Relaxed surfaces of MgO (Fm-3m)

Miller indices refer to the conventional cell with roughly a = 4.2 Å. A slab's termination, or an adsorbate's site, needn't be the most stable one. Unless it was free, the lattice is the bulk crystal's, which may come from another functional.

A (100) slab (7 Mg and 7 O atoms), relaxed in r2SCAN+rVV10:
14
Lattice="2.9603 0 0 0 2.9603 0 0 0 26.8797" pbc="T T F"
O 1.48 1.48 7.113
Mg 0 0 7.154
O 0 0 9.241
Mg 1.48 1.48 9.234
Mg 0 0 11.34
O 1.48 1.48 11.338
O 0 0 13.44
Mg 1.48 1.48 13.44
Mg 0 0 15.54
O 1.48 1.48 15.541
O 0 0 17.639
Mg 1.48 1.48 17.646
Mg 0 0 19.725
O 1.48 1.48 19.766

A (100) slab (10 Mg and 10 O atoms), relaxed in r2SCAN+rVV10 with the first 4 atoms held:
20
Lattice="2.9603 0 0 0 2.9603 0 0 0 33.1595" pbc="T T F"
Mg 0 0 15.533
O 1.48 1.48 15.533
O 0 0 17.626
Mg 1.48 1.48 17.626
Mg 0 0 7.147
O 1.48 1.48 7.106
O 0 0 9.234
Mg 1.48 1.48 9.227
Mg 0 0 11.333
O 1.48 1.48 11.332
O 0 0 13.432
Mg 1.48 1.48 13.433
Mg 0 0 19.727
O 1.48 1.48 19.727
O 0 0 21.828
Mg 1.48 1.48 21.827
Mg 0 0 23.933
O 1.48 1.48 23.926
Mg 1.48 1.48 26.012
O 0 0 26.054
